Relaxed structures from a DFT study of Co on Al's site at the 1/2⟨110⟩ 60° dislocation in Al (Fm-3m)

They can include metastable forms and reference structures, such as a clean host or a free molecule. Learned potentials proposed many of the starting structures, and made any amorphous part.

The defect in the dipole's cell (Al629Co), relaxed in PBEsol with the first 423 atoms held:
630
Lattice="43.3893 0 -0.7098 1.2841 27.7781 0.7352 0 0 8.5178" pbc="T T T"
Al 20.826 1.059 -0.305
Al 42.283 10.453 -0.291
Al 39.009 12.646 -0.262
Al 27.617 3.15 -0.191
Al 22.583 3.271 -0.233
Al 24.313 5.518 -0.17
Al 40.767 8.048 -0.192
Al 37.442 10.248 -0.186
Al 36.067 0.99 -0.058
Al 32.639 3.179 -0.118
Al 37.671 3.33 -0.068
Al 29.294 5.449 -0.14
Al 34.268 5.519 -0.109
Al 39.254 5.678 -0.104
Al 26.018 7.792 -0.125
Al 30.944 7.769 -0.119
Al 21.109 7.94 -0.125
Al 35.867 7.873 -0.133
Al 41.154 1.187 -0.003
Al 42.734 3.523 -0.03
Al 2.209 8.272 0.344
Al 3.698 10.674 0.251
Al 0.896 5.864 0.652
Al 2.873 1.386 0.794
Al 4.491 3.717 0.83
Al 44.328 24.488 0.819
Al 40.845 26.63 0.753
Al 41.233 19.77 0.943
Al 42.745 22.14 0.854
Al 8.019 1.49 0.991
Al 42.991 15.171 1.014
Al 18.273 1.177 1.109
Al 13.153 1.408 1.09
Al 9.747 3.768 1.118
Al 6.125 5.994 1.135
Al 41.42 12.756 1.096
Al 25.104 3.194 1.203
Al 20.053 3.373 1.179
Al 14.944 3.61 1.175
Al 21.814 5.596 1.242
Al 43.195 8.152 1.166
Al 39.868 10.345 1.187
Al 30.129 3.143 1.265
Al 35.153 3.246 1.332
Al 26.805 5.466 1.262
Al 31.78 5.468 1.298
Al 36.758 5.592 1.316
Al 16.768 5.804 1.251
Al 41.759 5.77 1.322
Al 11.492 6.012 1.274
Al 28.48 7.762 1.299
Al 33.406 7.808 1.298
Al 23.559 7.853 1.292
Al 18.676 8.045 1.302
Al 38.322 7.954 1.264
Al 13.914 8.303 1.338
Al 38.609 1.086 1.392
Al 40.196 3.424 1.367
Al 9.278 8.399 1.398
Al 20.391 10.314 1.353
Al 15.6 10.571 1.396
Al 17.28 12.84 1.433
Al 10.841 10.766 1.463
Al 12.485 13.056 1.479
Al 14.131 15.335 1.505
Al 9.285 15.421 1.545
Al 15.8 17.611 1.541
Al 2.543 26.828 1.519
Al 4.59 8.361 1.597
Al 6.091 10.733 1.584
Al 7.673 13.087 1.55
Al 4.438 15.35 1.617
Al 1.169 17.57 1.647
Al 6.042 17.709 1.586
Al 10.927 17.733 1.557
Al 2.744 19.945 1.594
Al 17.502 19.881 1.586
Al 12.593 20.028 1.586
Al 7.667 20.05 1.58
Al 4.342 22.299 1.57
Al 14.298 22.302 1.631
Al 9.317 22.37 1.6
Al 5.97 24.639 1.578
Al 7.621 26.969 1.622
Al 2.851 12.971 1.67
Al 16.026 24.549 1.694
Al 10.992 24.67 1.651
Al 12.698 26.944 1.728
Al 1.298 10.569 1.763
Al 17.784 26.762 1.766
Al 1.9 3.621 2.147
Al 38.295 26.529 2.14
Al 0.314 1.288 2.159
Al 3.465 5.945 2.217
Al 41.802 24.394 2.223
Al 43.389 26.731 2.198
Al 5.437 1.463 2.298
Al 43.678 19.864 2.326
Al 7.12 3.751 2.441
Al 43.83 12.869 2.449
Al 42.132 17.473 2.403
Al 20.826 1.059 2.534
Al 15.714 1.298 2.523
Al 10.59 1.477 2.476
Al 42.283 10.453 2.548
Al 40.58 15.061 2.495
Al 27.617 3.15 2.649
Al 22.583 3.271 2.606
Al 17.508 3.488 2.596
Al 12.357 3.721 2.583
Al 40.767 8.048 2.648
Al 39.009 12.646 2.577
Al 32.639 3.179 2.722
Al 29.294 5.449 2.7
Al 24.312 5.518 2.669
Al 34.268 5.519 2.73
Al 19.304 5.694 2.663
Al 39.254 5.678 2.736
Al 14.176 5.92 2.684
Al 8.78 6.023 2.666
Al 26.018 7.792 2.714
Al 30.943 7.769 2.72
Al 21.109 7.94 2.714
Al 35.867 7.873 2.706
Al 16.274 8.166 2.736
Al 37.442 10.248 2.653
Al 36.067 0.99 2.781
Al 41.154 1.187 2.837
Al 37.671 3.33 2.771
Al 42.734 3.523 2.809
Al 11.592 8.408 2.785
Al 17.988 10.436 2.791
Al 13.221 10.698 2.846
Al 19.672 12.708 2.832
Al 6.946 8.365 2.88
Al 8.466 10.761 2.934
Al 14.886 12.964 2.875
Al 10.078 13.096 2.929
Al 16.541 15.235 2.907
Al 11.711 15.399 2.942
Al 5.264 13.044 3.023
Al 6.861 15.402 2.995
Al 3.602 17.651 3.031
Al 8.484 17.739 2.988
Al 13.367 17.689 2.969
Al 5.204 20.01 3.003
Al 15.051 19.967 3.008
Al 10.131 20.057 3.002
Al 1.852 22.226 2.984
Al 6.83 22.35 3.002
Al 11.806 22.353 3.037
Al 3.457 24.572 2.968
Al 8.481 24.676 3.034
Al 5.082 26.911 2.983
Al 3.698 10.674 3.091
Al 2.017 15.271 3.087
Al 16.796 22.224 3.058
Al 18.557 24.448 3.121
Al 13.506 24.626 3.097
Al 10.161 26.978 3.105
Al 2.209 8.272 3.184
Al 20.337 26.644 3.191
Al 15.237 26.868 3.173
Al 0.896 5.864 3.491
Al 2.873 1.386 3.633
Al 40.845 26.63 3.592
Al 4.491 3.717 3.669
Al 42.745 22.14 3.694
Al 44.328 24.488 3.658
Al 8.019 1.49 3.83
Al 41.233 19.77 3.782
Al 18.273 1.177 3.948
Al 13.153 1.408 3.929
Al 41.42 12.756 3.935
Al 42.991 15.171 3.853
Al 25.104 3.194 4.042
Al 20.053 3.373 4.018
Al 14.944 3.61 4.014
Al 9.747 3.768 3.958
Al 6.125 5.994 3.974
Al 43.195 8.152 4.005
Al 39.868 10.345 4.027
Al 30.129 3.143 4.105
Al 26.805 5.466 4.102
Al 31.78 5.468 4.137
Al 21.814 5.596 4.082
Al 16.768 5.804 4.09
Al 11.492 6.012 4.114
Al 28.48 7.762 4.138
Al 33.406 7.808 4.137
Al 23.559 7.853 4.131
Al 18.676 8.045 4.142
Al 38.322 7.954 4.104
Al 38.609 1.086 4.231
Al 35.153 3.246 4.171
Al 40.196 3.424 4.206
Al 36.758 5.592 4.155
Al 41.759 5.77 4.161
Al 13.914 8.303 4.177
Al 9.278 8.399 4.238
Al 20.391 10.314 4.192
Al 15.6 10.571 4.235
Al 10.841 10.766 4.302
Al 17.28 12.84 4.272
Al 12.485 13.056 4.318
Al 14.131 15.335 4.344
Al 4.59 8.361 4.436
Al 6.091 10.733 4.423
Al 7.673 13.087 4.389
Al 9.285 15.421 4.384
Al 15.8 17.611 4.38
Al 6.042 17.709 4.425
Al 10.927 17.733 4.397
Al 2.744 19.945 4.433
Al 17.502 19.881 4.426
Al 12.593 20.028 4.425
Al 7.667 20.05 4.419
Al 4.342 22.299 4.409
Al 9.317 22.37 4.44
Al 5.97 24.639 4.417
Al 2.543 26.828 4.358
Al 2.851 12.971 4.509
Al 4.438 15.35 4.456
Al 1.169 17.57 4.487
Al 14.298 22.302 4.47
Al 16.026 24.549 4.533
Al 10.992 24.67 4.49
Al 7.621 26.969 4.461
Al 1.298 10.569 4.602
Al 17.784 26.762 4.605
Al 12.698 26.944 4.567
Al 0.314 1.288 4.998
Al 1.9 3.621 4.986
Al 38.295 26.529 4.98
Al 43.389 26.731 5.037
Al 5.437 1.463 5.137
Al 3.465 5.945 5.056
Al 41.802 24.394 5.062
Al 42.132 17.473 5.243
Al 43.678 19.864 5.165
Al 10.59 1.477 5.316
Al 7.12 3.751 5.281
Al 43.83 12.869 5.289
Al 40.58 15.061 5.334
Al 20.826 1.059 5.374
Al 15.714 1.298 5.362
Al 22.583 3.271 5.445
Al 17.508 3.488 5.436
Al 12.357 3.721 5.422
Al 42.283 10.453 5.387
Al 39.009 12.646 5.417
Al 27.617 3.15 5.488
Al 29.294 5.449 5.539
Al 24.312 5.518 5.508
Al 19.304 5.694 5.502
Al 14.176 5.92 5.523
Al 8.78 6.023 5.506
Al 35.867 7.873 5.545
Al 40.767 8.048 5.487
Al 37.442 10.248 5.493
Al 36.067 0.99 5.62
Al 32.639 3.179 5.561
Al 37.671 3.33 5.61
Al 42.734 3.523 5.648
Al 34.268 5.519 5.57
Al 39.254 5.678 5.575
Al 26.018 7.792 5.553
Al 30.944 7.769 5.56
Al 21.109 7.94 5.553
Al 16.274 8.166 5.576
Al 11.592 8.408 5.624
Al 17.988 10.436 5.63
Al 41.154 1.187 5.676
Al 6.946 8.365 5.72
Al 13.221 10.698 5.685
Al 19.672 12.708 5.671
Al 14.886 12.964 5.714
Al 16.541 15.235 5.746
Al 8.466 10.761 5.773
Al 10.078 13.096 5.768
Al 6.861 15.402 5.835
Al 11.711 15.399 5.781
Al 8.484 17.739 5.827
Al 13.367 17.689 5.809
Al 5.204 20.01 5.842
Al 15.051 19.967 5.847
Al 10.131 20.057 5.841
Al 1.852 22.226 5.823
Al 6.83 22.35 5.841
Al 3.457 24.572 5.807
Al 5.082 26.911 5.823
Al 3.698 10.674 5.93
Al 5.264 13.044 5.863
Al 2.017 15.271 5.926
Al 3.602 17.651 5.871
Al 16.796 22.224 5.897
Al 11.806 22.353 5.877
Al 13.506 24.626 5.936
Al 8.481 24.676 5.873
Al 10.161 26.978 5.945
Al 2.209 8.272 6.023
Al 18.557 24.448 5.96
Al 20.337 26.644 6.031
Al 15.237 26.868 6.012
Al 0.896 5.864 6.33
Al 40.845 26.63 6.432
Al 2.873 1.386 6.472
Al 4.491 3.717 6.508
Al 42.745 22.14 6.533
Al 44.328 24.488 6.497
Al 41.233 19.77 6.622
Al 8.019 1.49 6.669
Al 42.991 15.171 6.692
Al 18.273 1.177 6.787
Al 13.153 1.408 6.769
Al 9.747 3.768 6.797
Al 6.125 5.994 6.814
Al 43.195 8.152 6.845
Al 41.42 12.756 6.775
Al 30.129 3.143 6.944
Al 25.104 3.194 6.882
Al 20.053 3.373 6.858
Al 14.944 3.61 6.853
Al 26.805 5.466 6.941
Al 21.814 5.596 6.921
Al 16.768 5.804 6.929
Al 38.322 7.954 6.943
Al 39.868 10.345 6.866
Al 35.153 3.246 7.01
Al 40.196 3.424 7.046
Al 31.78 5.468 6.976
Al 36.758 5.592 6.995
Al 41.759 5.77 7
Al 11.493 6.012 6.953
Al 28.48 7.762 6.977
Al 33.406 7.808 6.976
Al 23.559 7.853 6.971
Al 18.676 8.045 6.981
Al 13.914 8.303 7.016
Al 20.391 10.314 7.032
Al 38.609 1.086 7.071
Al 9.278 8.399 7.077
Al 15.6 10.571 7.074
Al 10.841 10.766 7.142
Al 17.28 12.84 7.112
Al 7.673 13.087 7.228
Al 12.485 13.056 7.157
Al 14.131 15.335 7.183
Al 9.285 15.421 7.223
Al 15.8 17.611 7.219
Al 10.927 17.733 7.236
Al 4.342 22.299 7.248
Al 2.543 26.828 7.197
Al 4.59 8.361 7.275
Al 6.091 10.733 7.262
Al 2.851 12.971 7.348
Al 4.438 15.35 7.295
Al 1.169 17.57 7.326
Al 6.042 17.709 7.265
Al 2.744 19.945 7.273
Al 17.502 19.881 7.265
Al 12.593 20.028 7.264
Al 7.667 20.05 7.258
Al 14.298 22.302 7.31
Al 9.317 22.37 7.279
Al 5.97 24.639 7.256
Al 10.992 24.67 7.33
Al 7.621 26.969 7.301
Al 1.298 10.569 7.442
Al 16.026 24.549 7.372
Al 17.784 26.762 7.445
Al 12.698 26.944 7.406
Al 0.314 1.288 7.838
Al 1.9 3.621 7.826
Al 38.295 26.529 7.819
Al 3.465 5.945 7.895
Al 41.802 24.394 7.901
Al 43.389 26.731 7.876
Al 5.437 1.463 7.977
Al 43.678 19.864 8.005
Al 7.12 3.751 8.12
Al 43.83 12.869 8.128
Al 42.132 17.473 8.082
Al 15.714 1.298 8.202
Al 10.59 1.477 8.155
Al 40.58 15.061 8.174
Al 17.508 3.488 8.275
Al 12.357 3.721 8.262
Al 19.304 5.694 8.341
Al 8.78 6.023 8.345
Al 14.176 5.92 8.362
Al 16.274 8.166 8.415
Al 11.592 8.408 8.464
Al 17.988 10.436 8.47
Al 13.221 10.698 8.524
Al 19.672 12.708 8.511
Al 6.946 8.365 8.559
Al 8.466 10.761 8.613
Al 14.886 12.964 8.553
Al 10.078 13.096 8.607
Al 16.541 15.235 8.586
Al 11.711 15.399 8.621
Al 13.367 17.689 8.648
Al 3.457 24.572 8.647
Al 5.264 13.044 8.702
Al 6.861 15.402 8.674
Al 3.602 17.651 8.71
Al 8.484 17.739 8.667
Al 5.204 20.01 8.681
Al 15.051 19.967 8.687
Al 10.131 20.057 8.68
Al 1.852 22.226 8.663
Al 16.796 22.224 8.737
Al 6.83 22.35 8.681
Al 11.806 22.353 8.716
Al 8.481 24.676 8.713
Al 5.082 26.911 8.662
Al 2.017 15.271 8.766
Al 18.557 24.448 8.8
Al 13.506 24.626 8.776
Al 10.161 26.978 8.784
Al 20.337 26.644 8.87
Al 15.237 26.868 8.852
Al 25.916 0.871 -0.265
Al 30.976 0.827 -0.158
Al 34.179 12.461 -0.156
Al 27.685 10.089 -0.098
Al 32.572 10.102 -0.126
Al 22.813 10.22 -0.079
Al 29.329 12.412 -0.086
Al 30.958 14.736 -0.089
Al 24.489 12.511 -0.045
Al 26.15 14.797 -0.022
Al 26.856 21.862 0.193
Al 32.497 21.827 0.307
Al 28.8 23.953 0.337
Al 23.623 24.242 0.284
Al 25.443 26.43 0.366
Al 30.554 26.282 0.462
Al 34.102 24.086 0.662
Al 35.721 26.428 0.676
Al 37.704 21.956 0.822
Al 39.259 24.295 0.785
Al 39.719 17.369 1.043
Al 23.373 0.961 1.125
Al 38.177 14.952 1.142
Al 36.386 19.554 1.113
Al 28.448 0.831 1.193
Al 36.597 12.544 1.214
Al 34.934 17.135 1.209
Al 33.511 0.895 1.32
Al 25.245 10.142 1.33
Al 30.125 10.077 1.309
Al 35.009 10.165 1.269
Al 31.754 12.408 1.301
Al 33.371 14.757 1.275
Al 30.165 17.1 1.318
Al 31.58 19.469 1.328
Al 26.909 12.433 1.353
Al 22.077 12.605 1.393
Al 28.554 14.761 1.359
Al 23.747 14.896 1.423
Al 25.462 17.191 1.449
Al 27.267 19.467 1.42
Al 18.948 15.117 1.47
Al 20.648 17.395 1.509
Al 29.592 21.592 1.545
Al 22.399 19.669 1.559
Al 24.33 21.935 1.629
Al 19.293 22.121 1.639
Al 26.196 24.128 1.721
Al 21.086 24.336 1.705
Al 31.38 23.98 1.815
Al 28.011 26.322 1.824
Al 22.884 26.537 1.779
Al 33.123 26.31 2.01
Al 35.122 21.86 2.13
Al 36.691 24.194 2.164
Al 40.24 22.049 2.272
Al 38.799 19.67 2.424
Al 37.315 17.257 2.541
Al 25.92 0.868 2.575
Al 35.771 14.844 2.629
Al 30.977 0.831 2.679
Al 27.682 10.088 2.742
Al 32.569 10.108 2.714
Al 29.329 12.397 2.747
Al 34.176 12.464 2.685
Al 30.956 14.722 2.735
Al 32.512 17.091 2.694
Al 33.974 19.45 2.676
Al 22.812 10.218 2.76
Al 24.485 12.501 2.792
Al 26.138 14.778 2.814
Al 27.792 17.036 2.842
Al 21.347 14.999 2.869
Al 23.053 17.286 2.903
Al 18.232 17.511 2.948
Al 29.415 19.285 2.871
Al 24.82 19.569 2.94
Al 19.963 19.775 2.997
Al 26.991 21.794 3.013
Al 32.393 21.782 3.122
Al 21.805 22.017 3.053
Al 23.632 24.232 3.125
Al 28.81 23.989 3.18
Al 25.444 26.43 3.209
Al 30.559 26.291 3.301
Al 34.074 24.065 3.498
Al 35.713 26.419 3.514
Al 39.257 24.295 3.624
Al 37.703 21.956 3.661
Al 39.719 17.368 3.883
Al 36.373 19.554 3.947
Al 28.446 0.825 4.033
Al 23.372 0.962 3.964
Al 38.175 14.951 3.979
Al 34.908 17.145 4.041
Al 35.01 10.165 4.108
Al 31.753 12.417 4.14
Al 36.597 12.545 4.052
Al 33.358 14.778 4.111
Al 33.514 0.894 4.159
Al 25.242 10.136 4.17
Al 30.126 10.082 4.15
Al 26.903 12.425 4.193
Al 22.076 12.601 4.233
Al 28.549 14.704 4.205
Al 30.172 17.008 4.213
Al 23.743 14.887 4.265
Al 18.951 15.12 4.309
Al 25.424 17.165 4.292
Al 31.672 19.424 4.265
Al 20.654 17.399 4.351
Al 27.137 19.422 4.354
Al 22.411 19.669 4.4
Al 29.695 21.682 4.457
Al 24.358 21.92 4.46
Al 19.293 22.121 4.478
Al 26.209 24.114 4.548
Al 21.086 24.336 4.544
Al 22.884 26.537 4.616
Al 31.408 23.997 4.658
Al 28.015 26.31 4.671
Al 33.134 26.314 4.85
Al 35.122 21.867 4.97
Al 36.687 24.195 5.004
Al 40.238 22.047 5.111
Al 38.796 19.668 5.26
Al 25.918 0.868 5.414
Al 37.313 17.253 5.372
Al 30.978 0.829 5.52
Al 34.177 12.464 5.518
Al 35.769 14.844 5.466
Al 34.01 19.446 5.546
Al 27.683 10.086 5.581
Al 32.568 10.106 5.553
Al 22.811 10.218 5.599
Al 29.329 12.391 5.596
Al 24.484 12.501 5.635
Al 30.959 14.709 5.594
Al 32.52 17.083 5.577
Al 26.137 14.773 5.657
Al 21.348 15 5.709
Al 27.791 17.024 5.657
Al 23.056 17.288 5.751
Al 18.231 17.511 5.788
Al 29.403 19.289 5.767
Al 24.812 19.571 5.823
Al 19.963 19.775 5.836
Al 26.955 21.814 5.86
Al 21.808 22.017 5.888
Al 32.385 21.774 5.98
Al 28.823 23.963 6.036
Al 23.628 24.237 5.959
Al 25.444 26.432 6.04
Al 30.563 26.287 6.144
Al 34.06 24.056 6.344
Al 35.709 26.417 6.354
Al 37.709 21.957 6.497
Al 39.261 24.295 6.463
Al 39.718 17.369 6.72
Al 23.373 0.96 6.804
Al 38.177 14.952 6.818
Al 36.398 19.548 6.791
Al 28.448 0.831 6.873
Al 35.01 10.165 6.946
Al 36.597 12.544 6.891
Al 34.935 17.133 6.883
Al 33.508 0.891 6.997
Al 25.245 10.14 7.01
Al 30.125 10.076 6.991
Al 26.909 12.429 7.036
Al 31.753 12.405 6.985
Al 33.371 14.754 6.952
Al 22.078 12.605 7.073
Al 28.553 14.746 7.052
Al 23.75 14.897 7.107
Al 18.948 15.117 7.148
Al 30.171 17.066 7.091
Al 25.464 17.19 7.137
Al 20.65 17.397 7.191
Al 31.618 19.446 7.168
Al 22.4 19.669 7.245
Al 27.238 19.499 7.252
Al 24.326 21.938 7.298
Al 19.293 22.121 7.317
Al 29.553 21.529 7.358
Al 26.189 24.14 7.38
Al 21.085 24.337 7.382
Al 31.358 23.956 7.5
Al 28.017 26.315 7.508
Al 22.883 26.539 7.455
Al 33.116 26.303 7.687
Al 35.155 21.86 7.803
Al 36.693 24.198 7.841
Al 40.239 22.05 7.951
Al 38.804 19.67 8.102
Al 37.319 17.253 8.218
Al 35.779 14.839 8.308
Al 32.574 17.042 8.39
Al 34.001 19.439 8.373
Al 21.349 15.003 8.547
Al 27.841 17.136 8.504
Co 29.444 19.159 8.456
Al 23.067 17.291 8.587
Al 18.229 17.51 8.627
Al 24.83 19.584 8.642
Al 19.957 19.775 8.676
Al 21.804 22.02 8.73
